Relaxed point defects in Mg2CdS3 (Fdd2)

Each is one defect in a periodic cell, named by the atoms that it adds and removes. Nearby atoms may have rearranged, and its site needn't be the most stable one. Unless it was free, the lattice is the bulk crystal's, which may come from another functional.

S in place of one Mg atom (Cd12Mg23S37, charge -3, atomic moments summing to 0.4 μB), relaxed in r2SCAN:
72
Lattice="0 0 11.4639 -12.1536 0 5.7319 0 -12.1542 5.7319" pbc="T T T"
Cd -2.02 -1.971 2.873
S -0.038 -5.946 4.28
S -4.137 -1.972 4.321
S -0.011 -2.041 4.428
Cd -4.07 -4.087 5.742
Mg -0.087 -12.134 5.796
Cd -0.027 -8.046 5.755
Mg -8.169 -3.966 5.753
Mg -0.041 -4.046 5.797
S -10.156 -0.364 6.933
S -2.152 -12.058 7.126
S -2.041 -0.116 7.135
S -2.098 -8.11 7.239
S -5.982 -7.977 7.171
S -6.175 -4.072 7.182
S -2.019 -4.083 7.238
S -10.09 -4.057 7.26
Cd -6.106 -10.12 8.537
Mg -10.134 -6.088 8.639
Mg -6.062 -6.044 8.629
Mg -10.23 -2.038 8.647
Cd -6.125 -1.967 8.612
Mg -2.074 -2.05 8.601
Mg -1.902 -10.105 8.709
Mg -1.964 -6.1 8.672
S -4.037 -10.186 10.005
S -8.17 -10.102 10.007
S -8.066 -6.12 10.013
S -4.049 -5.982 9.999
S -4.039 -2.029 10.085
S -8.218 -1.926 10.066
S -0.143 -1.946 10.061
S -0.457 -9.666 10.67
Mg -0.036 -11.985 11.378
Mg -8.095 -12.052 11.493
Mg -4.028 -12.13 11.47
Mg -8.088 -8.126 11.478
Cd -3.949 -8.089 11.504
Cd -8.133 -4.055 11.493
Mg -4.053 -4.049 11.481
S -10.07 -7.765 12.814
S -6.034 -12.067 12.858
S -6.101 -8.033 12.92
S -1.93 -8.04 12.925
S -6.022 -4.05 12.95
S -2.103 -4.079 12.927
S -10.205 -3.984 12.95
S -6.124 -0.107 12.851
Cd -9.382 -10.115 13.774
Mg -6.127 -10.064 14.306
Cd -2.019 -10.109 14.281
Mg -2.022 -6.107 14.309
Mg -6.1 -2.035 14.339
Mg -6.093 -6.067 14.361
Mg -10.189 -5.963 14.416
Cd -10.184 -1.872 14.385
S -11.64 -10.817 14.873
S -4.05 -6.159 15.73
S -12.15 -6.108 15.733
S -8.105 -5.919 15.748
S -4.125 -10.138 15.776
S -8.041 -1.953 15.804
S -7.905 -10.073 15.95
Mg -8.167 -12.086 17.229
Mg -4.123 -12.14 17.176
Mg -4.028 -8.136 17.195
Cd -12.144 -4.121 17.172
Cd -8.229 -7.971 17.338
S -10.187 -12.001 18.583
S -10.241 -8.01 18.742
Mg -10.168 -10.001 20.025
S -12.108 -10.171 21.546

S in place of one Cd atom (Cd11Mg24S37, charge +2), loosely relaxed in r2SCAN:
72
Lattice="0 0 11.4639 -12.1536 0 5.7319 0 -12.1542 5.7319" pbc="T T T"
Cd -1.967 -1.762 2.977
S -4.079 -2.003 4.283
Cd -0.003 -8.105 5.706
Cd -4.064 -4.112 5.72
Mg -0.006 -4.048 5.725
Mg -4.034 -0.015 5.744
S -2.05 -12.026 7.087
S -5.991 -8.044 7.145
S -10.103 -0.088 7.115
S -2.004 -0.132 7.148
S -2.094 -8.092 7.152
S -6.146 -4.099 7.18
S -1.969 -4.083 7.186
S -10.083 -4.006 7.222
Mg -2.096 -6.104 8.54
Mg -2.149 -2.103 8.544
Cd -6.076 -10.14 8.593
Mg -2.035 -10.065 8.59
Mg -10.124 -6.103 8.593
Mg -6.088 -6.095 8.589
Mg -10.099 -1.982 8.637
Cd -6.105 -1.967 8.575
S -0.064 -6.167 9.946
S -3.98 -10.202 10.04
S -8.105 -6.153 9.968
S -12.136 -5.99 9.974
S -4.063 -6.02 9.98
S -8.162 -10.118 10.058
S -0.07 -10.147 10.055
S -12.062 -2.014 10.089
S -8.151 -1.985 10.074
S -4.008 -1.978 10.067
S -0.102 -2.236 10.241
Mg -4.144 -4.027 11.316
Mg -8.076 -12.117 11.452
Mg -8.115 -8.11 11.453
Cd -4.103 -8.11 11.469
Cd -8.064 -4.106 11.469
S -0.102 -3.989 11.451
Mg -12.138 -12.087 11.58
S -1.807 -3.987 12.668
S -6.058 -12.064 12.833
S -6.169 -8.091 12.932
S -1.969 -8.073 12.871
S -10.09 -8.05 12.906
S -10.192 -4.124 12.903
S -5.947 -4.061 12.932
S -6.095 -0.078 12.861
Cd -10.123 -10.151 14.336
Cd -2.057 -10.175 14.327
Mg -6.097 -10.113 14.313
Mg -1.947 -6.177 14.333
Mg -10.109 -6.087 14.338
Mg -6.078 -6.087 14.316
Cd -9.958 -2.051 14.269
Mg -6.055 -2.03 14.307
S -3.997 -6.127 15.631
S -8.103 -5.988 15.714
S -8.049 -10.195 15.782
S -4.132 -10.121 15.773
S -8.002 -2.01 15.82
Mg -4.048 -8.094 17.134
Mg -8.115 -12.15 17.227
Mg -12.147 -12.142 17.217
Mg -4.108 -12.105 17.186
Mg -12.146 -8.152 17.195
Cd -8.093 -8.081 17.191
Mg -8.086 -4.042 17.171
S -10.15 -12.103 18.634
S -10.192 -8.093 18.65
Mg -10.11 -10.104 20.06
S -12.096 -10.245 21.484

S in place of one Cd atom (Cd11Mg24S37, charge +1, atomic moments summing to 0.6 μB), loosely relaxed in r2SCAN:
72
Lattice="0 0 11.4639 -12.1536 0 5.7319 0 -12.1542 5.7319" pbc="T T T"
Cd -1.984 -1.79 2.97
S -4.1 -1.988 4.302
Cd -4.025 -4.115 5.723
Mg -0.001 -12.058 5.863
S -2.065 -11.999 7.116
S -2.092 -8.088 7.146
S -5.981 -8.043 7.136
S -10.113 -0.114 7.125
S -2.018 -0.106 7.126
S -9.974 -4.084 7.247
S -6.107 -4.108 7.167
S -1.944 -4.086 7.2
Mg -2.172 -2.079 8.525
Cd -6.065 -10.137 8.584
Mg -2.023 -10.047 8.604
Mg -10.08 -6.103 8.581
Mg -6.059 -6.091 8.589
Mg -1.997 -6.117 8.585
Mg -10.092 -2.079 8.593
Cd -6.136 -1.983 8.564
S -3.981 -10.176 10.045
S -8.065 -6.181 9.987
S -12.121 -5.985 9.955
S -4.03 -6.003 9.969
S -4.044 -1.966 10.044
S -0.061 -10.188 10.067
S -8.147 -10.148 10.057
S -12.058 -2.034 10.075
S -8.166 -1.983 10.082
S -0.239 -2.043 10.205
Mg -4.158 -4.012 11.321
Cd -12.149 -8.077 11.44
Mg -8.083 -8.138 11.45
S -0.342 -3.773 11.412
Mg -8.097 -12.146 11.457
Mg -4.05 -12.149 11.47
Cd -4.07 -8.073 11.469
Mg -12.147 -4.056 11.456
Cd -8.087 -4.113 11.466
Mg -12.142 -0.025 11.477
Mg -8.124 -0.007 11.505
S -2.008 -3.868 12.713
S -6.075 -12.062 12.833
S -10.056 -8.086 12.879
S -6.139 -8.102 12.935
S -1.941 -8.053 12.872
S -10.195 -4.143 12.923
S -5.973 -4.059 12.93
S -6.093 -0.082 12.863
Cd -10.126 -10.17 14.336
Cd -2.047 -10.155 14.319
Mg -6.095 -10.119 14.322
Mg -10.107 -6.135 14.349
Mg -6.056 -6.087 14.309
Mg -1.924 -6.102 14.28
Cd -10.024 -2.078 14.321
Mg -6.072 -2.037 14.319
S -3.968 -6.121 15.613
S -12.138 -6.292 15.652
S -8.068 -6.007 15.697
S -8.047 -10.202 15.79
S -4.126 -10.121 15.774
S -8.022 -2.034 15.824
Mg -4.033 -8.083 17.125
Mg -4.097 -12.111 17.189
Mg -12.109 -8.162 17.18
Cd -8.098 -8.074 17.191
Mg -8.087 -4.077 17.195
S -10.157 -12.131 18.652
S -10.169 -8.132 18.672
Mg -10.108 -10.128 20.073
S -12.097 -10.222 21.491

S in place of one Cd atom (Cd11Mg24S37, charge +3, atomic moments summing to 0.6 μB), loosely relaxed in r2SCAN:
72
Lattice="0 0 11.4639 -12.1536 0 5.7319 0 -12.1542 5.7319" pbc="T T T"
Cd -1.978 -1.76 2.966
S -4.074 -2.008 4.275
Cd -0.004 -8.103 5.701
Cd -4.077 -4.113 5.693
Mg -0.009 -4.041 5.691
Mg -4.036 -0.017 5.74
S -2.053 -12.03 7.078
S -5.984 -8.055 7.149
S -1.974 -4.075 7.146
S -10.11 -0.088 7.103
S -2.001 -0.128 7.137
S -2.065 -8.062 7.195
S -6.124 -4.095 7.209
S -9.834 -4.066 7.333
Mg -2.213 -6.043 8.503
Mg -2.208 -2.107 8.499
Cd -6.098 -10.142 8.602
Mg -2.047 -10.068 8.591
Mg -6.106 -6.116 8.589
Mg -10.099 -1.958 8.641
Cd -6.103 -1.943 8.58
Mg -10.096 -6.17 8.652
S -3.992 -10.216 10.028
S -8.088 -6.171 10.007
S -12.14 -5.997 9.96
S -4.096 -6.039 9.99
S -8.174 -10.104 10.079
S -0.075 -10.091 10.056
S -0.126 -5.84 10.128
S -12.071 -2.004 10.065
S -8.151 -1.994 10.069
S -4.016 -1.972 10.066
S -0.147 -2.414 10.187
Mg -4.195 -4.03 11.291
S -0.176 -4.096 11.369
Mg -8.07 -12.104 11.458
Mg -0.003 -12.125 11.463
Mg -8.139 -8.117 11.502
Cd -4.131 -8.142 11.462
Cd -8.041 -4.106 11.465
Mg -12.144 -12.085 11.585
Mg 0 -8.198 11.571
S -1.872 -4.097 12.578
S -6.053 -12.058 12.832
S -6.174 -8.097 12.942
S -2.001 -8.091 12.877
S -10.196 -4.099 12.876
S -5.952 -4.058 12.947
S -6.113 -0.069 12.855
S -10.132 -8.011 12.964
Cd -9.858 -2.019 14.184
Cd -10.126 -10.156 14.337
Cd -2.067 -10.196 14.34
Mg -6.079 -10.114 14.318
Mg -1.959 -6.199 14.336
Mg -6.052 -6.096 14.31
Mg -10.016 -6.012 14.315
Mg -6.041 -2.013 14.298
S -3.992 -6.139 15.644
S -8.074 -6.001 15.721
S -8.049 -10.198 15.758
S -4.126 -10.115 15.791
S -7.99 -1.989 15.812
Mg -7.986 -4.035 17.123
Mg -8.118 -12.139 17.207
Mg -4.122 -12.102 17.189
Cd -8.063 -8.11 17.181
Mg -4.029 -8.097 17.158
S -10.155 -12.074 18.608
S -10.165 -8.102 18.646
Mg -10.106 -10.108 20.074
S -12.099 -10.249 21.488

Mg in place of one S atom (Cd12Mg25S35, charge +2), relaxed in r2SCAN:
72
Lattice="0 0 11.4639 -12.1536 0 5.7319 0 -12.1542 5.7319" pbc="T T T"
Mg -0.081 -0.145 0.275
Cd -2.091 -2.024 2.89
S -0.009 -6.01 4.193
S -4.122 -1.943 4.373
Mg -0.068 -0.022 5.516
Cd -0.071 -8.07 5.653
Cd -4.093 -4.104 5.723
Mg -0.039 -4.062 5.689
S -2.101 -8.121 7.145
S -10.066 -4.022 7.144
S -10.126 -0.057 7.104
S -2.115 -12.061 7.171
S -6.034 -8.043 7.184
S -6.158 -4.103 7.195
S -1.981 -4.122 7.167
S -1.929 -0.102 7.159
Mg -2.183 -2.157 8.538
Cd -6.015 -10.141 8.614
Mg -2.051 -10.078 8.604
Mg -6.066 -6.077 8.625
Mg -2.063 -6.116 8.578
Mg -10.107 -6.013 8.581
Mg -10.114 -2.04 8.565
Cd -6.115 -1.985 8.596
S -0.019 -6.174 9.938
S -0.057 -10.104 10.023
S -8.107 -6.149 9.972
S -4.046 -6.028 10.004
S -12.096 -2.066 9.995
S -0.078 -1.872 9.976
S -3.964 -10.16 10.095
S -8.151 -10.127 10.073
S -8.205 -1.955 10.062
S -4.034 -2.004 10.073
Mg -8.087 -8.087 11.449
Mg -4.089 -4.045 11.428
Mg -8.069 -12.136 11.477
Mg -4.039 -12.116 11.527
Mg -0.044 -8.108 11.456
Cd -0.003 -4.197 11.49
Cd -8.072 -4.086 11.455
Cd -4.042 -8.071 11.556
S -10.132 -8.097 12.795
S -6.066 -12.046 12.876
S -6.166 -8.079 12.946
S -10.216 -4.143 12.855
S -2.102 -4.069 12.856
S -6.013 -4.031 12.933
S -6.111 -0.059 12.86
S -1.933 -8.085 12.987
Cd -10.104 -10.122 14.326
Mg -6.024 -10.082 14.337
Mg -10.155 -6.132 14.279
Mg -6.08 -6.053 14.308
Mg -2.057 -6.045 14.299
Mg -6.037 -2.021 14.322
Mg -0.054 -12.007 14.36
Cd -9.966 -2.185 14.353
Cd -1.617 -9.795 14.909
S -8.134 -5.962 15.646
S -4.062 -6.153 15.694
S -8.031 -10.163 15.781
S -4.038 -10.107 15.786
S -7.986 -1.998 15.825
Cd -8.06 -8.004 17.133
Mg -8.082 -12.137 17.181
Mg -4.099 -12.117 17.168
Mg -4.099 -8.102 17.175
Mg -8.08 -4.056 17.172
S -10.243 -12.053 18.648
S -10.184 -7.983 18.584
Mg -9.816 -9.928 19.862

Mg in place of one S atom (Cd12Mg25S35, charge +4), relaxed in r2SCAN:
72
Lattice="0 0 11.4639 -12.1536 0 5.7319 0 -12.1542 5.7319" pbc="T T T"
Mg -0.027 -2.18 1.449
Cd -2.378 -1.917 3.059
S -4.329 -1.959 4.431
Mg -0.005 -3.898 5.635
Cd -4.101 -4.123 5.798
Cd -0.012 -7.479 6.018
S -1.913 -12.11 7.057
S -2.127 -8.113 7.11
S -1.931 -4.002 7.146
S -10.212 -3.882 7.132
S -10.244 -0.112 7.062
S -1.998 -0.073 7.065
S -6.019 -8.014 7.152
S -6.215 -4.057 7.172
Mg -2.127 -6.055 8.487
Cd -5.979 -1.942 8.536
Cd -6.013 -10.098 8.615
Mg -2.023 -10.092 8.561
Mg -10.106 -5.964 8.563
Mg -6.093 -6.029 8.584
Mg -2.025 -2.017 8.577
Mg -9.812 -1.968 8.722
S -12.093 -1.937 9.806
S -8.119 -6.099 9.945
S -12.152 -5.856 9.901
S -4.052 -5.899 9.944
S -8.2 -10.104 10.027
S -0.077 -10.13 9.999
S -3.938 -1.956 10.034
S -3.941 -10.135 10.054
S -7.972 -1.959 10.135
S -0.054 -1.903 10.15
Mg -8.104 -12.122 11.413
Mg -8.048 -8.06 11.377
Cd -4.097 -7.964 11.397
Mg -4.03 -3.952 11.412
Mg -4.121 -12.096 11.485
Cd -8.037 -4.108 11.517
S -10.035 -8.093 12.813
S -1.933 -7.913 12.828
S -10.223 -4.039 12.843
S -1.934 -3.912 12.845
S -6.134 -11.989 12.853
S -6.138 -8.045 12.909
S -5.936 -4.012 12.922
S -6.028 -0.007 12.859
Cd -2.522 -10.052 13.877
Mg -10.027 -6.059 14.211
Cd -10.139 -10.13 14.341
Mg -6.15 -10.045 14.324
Mg -6.05 -6.02 14.294
Mg -2.038 -5.964 14.301
Cd -10.105 -1.974 14.305
Mg -6.158 -1.996 14.265
S -12.147 -6.329 15.442
S -4.025 -6.097 15.672
S -8.099 -5.878 15.652
S -8.087 -10.127 15.796
S -4.117 -10.11 15.759
S -8.08 -1.951 15.766
Cd -12.139 -4.398 16.862
Mg -12.149 -12.107 17.094
Mg -12.142 -8.14 17.102
Mg -4.097 -8.057 17.107
Cd -8.054 -7.93 17.102
Mg -8.124 -3.949 17.141
Mg -8.035 -12.116 17.207
Mg -4.051 -12.133 17.152
S -10.151 -12.054 18.528
S -10.196 -7.927 18.561
Mg -9.576 -9.981 19.563
Mg -12.145 -11.969 22.814

Mg in place of one S atom (Cd12Mg25S35, charge -2), relaxed in r2SCAN:
72
Lattice="0 0 11.4639 -12.1536 0 5.7319 0 -12.1542 5.7319" pbc="T T T"
S -2.148 -0.008 1.524
Cd -2.049 -1.984 3.043
S -0.102 -5.896 4.058
S -4.215 -2.029 4.355
Mg -0.036 -4.112 5.723
Mg -8.084 -3.99 5.737
Mg -8.128 -0.021 5.728
Cd -4.077 -4.117 5.795
Mg -0.112 -12.147 5.86
S -2.074 -0.233 7.009
S -6 -8.052 7.141
S -1.961 -8.146 7.051
S -10.039 -4.094 7.191
S -6.171 -4.078 7.238
S -1.969 -4.117 7.215
S -10.083 -0.274 7.154
Mg -1.966 -10.083 8.503
Mg -1.993 -6.205 8.495
Cd -6.065 -10.161 8.594
Mg -10.117 -6.073 8.597
Mg -6.072 -6.105 8.595
Mg -2.013 -2.053 8.581
Cd -6.112 -1.918 8.607
Mg -10.111 -2.136 8.657
S -4.025 -6.016 9.932
S -3.946 -10.166 10.013
S -8.092 -6.186 9.978
S -4.013 -1.989 10.023
S -8.158 -10.157 10.067
S -0.066 -10.16 10.072
S -12.056 -2.048 10.131
S -8.168 -1.973 10.122
S -0.061 -2.012 10.084
Cd -11.659 -9.424 11.431
Mg 0 -8.109 11.387
Mg -4.081 -4.018 11.357
Mg -4.069 -12.148 11.452
Mg -0.024 -12.147 11.511
Mg -8.106 -8.142 11.481
Cd -4.034 -8.091 11.468
Cd -8.107 -4.123 11.474
S -6.102 -12.035 12.827
S -2.142 -3.901 12.81
S -6.098 -0.095 12.842
S -6.107 -8.096 12.922
S -1.926 -7.814 12.859
S -10.208 -4.082 12.897
S -5.997 -4.093 12.897
S -9.91 -7.97 13.022
Cd -10.206 -10.202 14.194
Mg -2.168 -5.811 14.218
Mg -6.083 -6.093 14.321
Mg -6.093 -2.062 14.28
Cd -10.169 -1.968 14.333
Mg -6.077 -10.106 14.36
Mg -10.087 -6.034 14.364
Mg -0.368 -8.245 14.729
Cd -1.447 -10.874 14.995
S -8.104 -10.209 15.745
S -12.143 -6.16 15.669
S -4.075 -6.143 15.714
S -8.065 -5.927 15.741
S -4.142 -10.14 15.779
S -8.043 -2.016 15.759
Cd -8.108 -8.081 17.141
Mg -4.045 -12.114 17.168
Mg -3.979 -8.172 17.168
Cd -12.139 -4.13 17.197
Mg -8.159 -12.107 17.264
S -10.205 -8.081 18.639
S -10.17 -11.981 18.686
Mg -10.301 -10.03 20.27

Mg in place of one S atom (Cd12Mg25S35, charge -4), relaxed in r2SCAN:
72
Lattice="0 0 11.4639 -12.1536 0 5.7319 0 -12.1542 5.7319" pbc="T T T"
Cd -2.005 -1.992 2.839
S -4.156 -2.008 4.233
S -0.047 -6.004 4.272
Cd -4.052 -4.082 5.697
Mg -4.047 -0.068 5.722
S -2.05 -0.33 6.983
S -1.99 -12.023 7.067
S -6.166 -4.113 7.132
S -2.281 -8.197 7.184
S -6.157 -7.993 7.223
S -2.002 -4.167 7.178
S -10.095 -4.131 7.215
S -10.085 -0.093 7.243
Mg -2.023 -6.18 8.544
Cd -6.079 -1.968 8.493
Cd -5.958 -10.178 8.552
Mg -10.206 -6.183 8.649
Mg -6.15 -6.027 8.643
Mg -10.14 -2.096 8.592
Mg -2.001 -2.125 8.573
Mg -2.013 -10.133 8.652
S -4.069 -5.966 9.923
S -7.992 -10.074 9.992
S -0.047 -6.3 9.979
S -8.142 -6.112 10.022
S -12.096 -2.057 10.039
S -8.12 -2.062 9.972
S -4.031 -2.031 10.006
S -3.945 -10.203 10.087
S -0.055 -10.168 10.057
S -0.244 -2.153 10.188
Cd -11.327 -8.87 10.712
Mg -7.941 -0.02 11.282
Mg -8.214 -12.09 11.376
Mg -8.144 -8.113 11.445
Mg -4.07 -4.029 11.418
Mg -4.041 -0.054 11.434
Cd -3.971 -8.022 11.469
Cd -0.066 -4.242 11.485
Mg -12.134 -4.093 11.465
Mg -12.123 -0.025 11.482
Mg -0.031 -8.231 11.57
Cd -8.295 -4.071 11.574
S -6.09 -12.028 12.792
S -6.028 -0.131 12.821
S -6.104 -8.06 12.873
S -6.048 -4.05 12.855
S -2.185 -4.147 12.948
S -1.999 -8.09 12.955
S -9.941 -7.986 13.04
S -10.296 -3.932 13.018
Cd -0.669 -10.524 14.327
Mg -5.905 -10.067 14.253
Mg -10.185 -5.967 14.302
Mg -6.093 -6.045 14.252
Mg -6.153 -2.076 14.303
Cd -10.088 -10.109 14.357
Mg -2.011 -6.146 14.362
Cd -10.298 -0.738 14.935
S -8.088 -5.863 15.63
S -7.87 -10.15 15.667
S -4.116 -6.163 15.69
S -8.018 -2 15.81
S -4.129 -10.085 15.954
Mg -1.781 -9.893 16.865
Cd -8.093 -7.999 16.997
Mg -8.167 -3.981 17.173
Mg -4.265 -8.024 17.252
S -9.934 -11.974 18.224
S -10.071 -8.011 18.495
Mg -10.046 -10.08 19.925
Mg -11.918 -12.009 22.701

Mg in place of one S atom (Cd12Mg25S35, charge +3, atomic moments summing to 0.3 μB), relaxed in r2SCAN:
72
Lattice="0 0 11.4639 -12.1536 0 5.7319 0 -12.1542 5.7319" pbc="T T T"
Mg -0.055 -1.937 1.307
Cd -2.354 -1.91 3.056
S -0.001 -5.921 4.18
S -4.308 -1.933 4.445
Mg -0.004 -3.95 5.63
Cd -0.028 -7.823 5.798
Cd -4.098 -4.113 5.791
S -1.878 -12.121 7.037
S -10.29 -0.095 7.014
S -2.121 -8.123 7.112
S -6.02 -8 7.146
S -1.933 -4.004 7.147
S -10.213 -3.862 7.127
S -1.986 -0.056 7.087
S -6.216 -4.063 7.174
Mg -2.009 -10.111 8.549
Mg -2.092 -6.067 8.478
Mg -10.122 -5.953 8.55
Cd -6 -1.943 8.547
Cd -6.034 -10.097 8.589
Mg -6.079 -6.032 8.599
Mg -2.012 -2.009 8.575
Mg -9.853 -1.942 8.691
S -12.095 -1.952 9.817
S -8.122 -6.092 9.944
S -8.191 -10.109 10.026
S -3.945 -10.142 10.027
S -0.07 -10.133 10.013
S -4.028 -5.927 9.955
S -3.943 -1.97 10.028
S -8.011 -1.93 10.125
S -0.059 -1.847 10.14
Mg -8.128 -12.127 11.417
Mg -8.057 -8.065 11.381
Cd -4.058 -8.006 11.425
Mg -4.019 -3.967 11.418
Mg -4.099 -12.059 11.516
Cd -8.043 -4.085 11.504
S -6.143 -11.998 12.847
S -10.055 -8.098 12.796
S -10.22 -4.038 12.846
S -1.936 -3.89 12.841
S -6.135 -8.039 12.9
S -1.928 -7.962 12.88
S -5.942 -4.012 12.925
S -6.014 -0.023 12.854
Cd -2.183 -10.09 14.171
Mg -10.071 -6.074 14.196
Cd -10.144 -10.144 14.315
Mg -6.111 -10.045 14.308
Mg -6.067 -6.024 14.304
Mg -2.024 -5.959 14.281
Cd -10.122 -1.967 14.309
Mg -6.143 -1.996 14.284
S -12.152 -6.306 15.495
S -4.023 -6.095 15.666
S -8.128 -5.91 15.653
S -8.072 -10.131 15.76
S -4.105 -10.117 15.77
S -8.079 -1.966 15.767
Mg -0.013 -11.664 16.859
Cd -12.137 -4.323 16.868
Mg -12.146 -12.129 17.106
Mg -12.15 -8.139 17.133
Mg -4.088 -8.064 17.113
Cd -8.081 -7.975 17.125
Mg -8.141 -3.972 17.143
Mg -8.036 -12.081 17.222
Mg -4.024 -12.139 17.157
S -10.147 -12.046 18.537
S -10.201 -7.96 18.598
Mg -9.853 -10.01 19.777

Mg in place of one S atom (Cd12Mg25S35, charge +1, atomic moments summing to 0.4 μB), relaxed in r2SCAN:
72
Lattice="0 0 11.4639 -12.1536 0 5.7319 0 -12.1542 5.7319" pbc="T T T"
Cd -2.068 -2.001 2.833
S -4.124 -1.973 4.31
Mg -0.043 -0.044 5.452
Cd -0.124 -8.067 5.662
Cd -4.069 -4.118 5.694
Mg -0.036 -4.005 5.708
Mg -0.066 -12.078 5.821
Mg -4.052 -0.006 5.758
S -1.944 -0.287 7.006
S -2.066 -12.027 7.134
S -10.045 -4.032 7.122
S -10.151 -0.021 7.057
S -6.022 -8.047 7.17
S -1.988 -4.166 7.179
S -6.134 -4.113 7.186
S -2.156 -8.066 7.268
Mg -2.196 -2.204 8.533
Mg -10.111 -2.024 8.498
Cd -6.052 -10.135 8.609
Mg -2.057 -10.067 8.617
Mg -6.053 -6.09 8.626
Mg -10.123 -6.011 8.591
Cd -6.109 -1.995 8.594
Mg -2.073 -6.104 8.661
S -12.073 -2.07 9.932
S -0.045 -10.093 10.023
S -8.101 -6.151 9.965
S -0.009 -6.163 9.989
S -12.139 -5.907 9.951
S -8.215 -1.957 10.031
S -0.106 -1.877 9.975
S -3.99 -10.178 10.094
S -8.197 -10.122 10.057
S -4.071 -6.033 10.064
S -4.037 -2.015 10.086
Cd -8.107 -4.086 11.442
Mg -8.074 -12.117 11.474
Mg -8.108 -8.09 11.457
Mg -0.033 -8.114 11.491
Cd -0.009 -4.135 11.485
Mg -4.111 -4.043 11.464
Cd -3.998 -8.107 11.599
S -10.136 -8.039 12.817
S -6.106 -0.058 12.842
S -6.062 -12.055 12.873
S -6.163 -8.102 12.944
S -10.219 -4.11 12.884
S -2.112 -4.092 12.862
S -6.054 -4.048 12.942
S -1.896 -8.145 13.04
Mg -0.158 -12.047 14.238
Cd -10.097 -10.09 14.298
Mg -10.163 -6.106 14.305
Mg -6.083 -6.081 14.316
Mg -2.009 -6.074 14.319
Mg -6.062 -2.023 14.303
Mg -5.964 -10.094 14.355
Cd -10 -2.128 14.365
Cd -1.357 -9.668 15.165
S -4.051 -6.176 15.681
S -8.13 -5.989 15.669
S -8.013 -10.171 15.758
S -3.947 -10.116 15.764
S -7.994 -1.99 15.826
Mg -8.096 -12.14 17.171
Mg -4.071 -12.099 17.162
Mg -4.049 -8.124 17.184
Cd -8.087 -8.045 17.169
Mg -8.062 -4.061 17.161
S -10.24 -12.08 18.593
S -10.188 -8.031 18.645
Mg -10.046 -9.994 19.996

Mg in place of one S atom (Cd12Mg25S35, charge -1, atomic moments summing to 0.3 μB), relaxed in r2SCAN:
72
Lattice="0 0 11.4639 -12.1536 0 5.7319 0 -12.1542 5.7319" pbc="T T T"
Cd -2.04 -1.928 2.949
S -0.089 -5.98 4.098
S -4.186 -2.02 4.309
Mg -0.081 -12.024 5.742
Mg -0.038 -4.118 5.699
Mg -8.129 -0.016 5.743
Mg -4.112 -0.019 5.712
Cd -4.07 -4.107 5.762
Mg -8.092 -3.999 5.752
Mg -0.036 -0.019 5.78
S -2.108 -0.307 6.995
S -1.916 -8.159 7.062
S -5.972 -8.063 7.148
S -10.14 -0.152 7.132
S -2.091 -12.084 7.15
S -1.967 -4.152 7.191
S -10.068 -4.056 7.186
S -6.157 -4.086 7.222
Mg -1.991 -10.077 8.53
Mg -1.99 -6.214 8.504
Cd -6.048 -10.17 8.59
Mg -6.06 -6.103 8.596
Mg -10.117 -6.031 8.605
Mg -10.143 -2.069 8.616
Mg -2.048 -2.129 8.568
Cd -6.106 -1.947 8.614
S -4.02 -6.027 9.941
S -3.948 -10.179 10.033
S -8.092 -6.192 9.977
S -4.015 -2.014 10.042
S -0.09 -1.917 10.049
S -8.129 -10.158 10.078
S -0.073 -10.166 10.084
S -12.082 -2.049 10.099
S -8.192 -1.965 10.087
Cd -11.559 -9.2 11.449
Mg -0.02 -8.095 11.378
Mg -4.093 -4.044 11.386
Mg -8.084 -8.14 11.491
Cd -4.051 -8.089 11.471
Cd -8.115 -4.11 11.456
Cd -0.01 -4.048 11.451
S -6.116 -12.05 12.848
S -2.142 -3.924 12.827
S -6.103 -8.103 12.944
S -1.933 -7.839 12.871
S -10.217 -4.102 12.888
S -6.025 -4.11 12.909
S -6.096 -0.116 12.865
S -9.871 -8.021 13.098
Mg -2.16 -5.836 14.248
Mg -6.109 -2.087 14.298
Cd -10.165 -1.999 14.329
Cd -10.125 -10.208 14.353
Mg -6.062 -10.116 14.367
Mg -6.098 -6.102 14.35
Mg -10.103 -6.029 14.384
Cd -1.573 -10.748 14.685
Mg -0.312 -8.281 14.668
S -4.076 -6.166 15.725
S -12.149 -6.121 15.695
S -8.041 -10.204 15.832
S -4.103 -10.181 15.766
S -8.09 -5.959 15.782
S -8.06 -2.019 15.783
Mg -4.082 -12.143 17.178
Mg -3.941 -8.195 17.166
Cd -8.114 -8.077 17.221
Mg -8.148 -12.148 17.283
S -10.173 -12.014 18.678
S -10.277 -8.111 18.723
Mg -10.246 -10.119 20.291
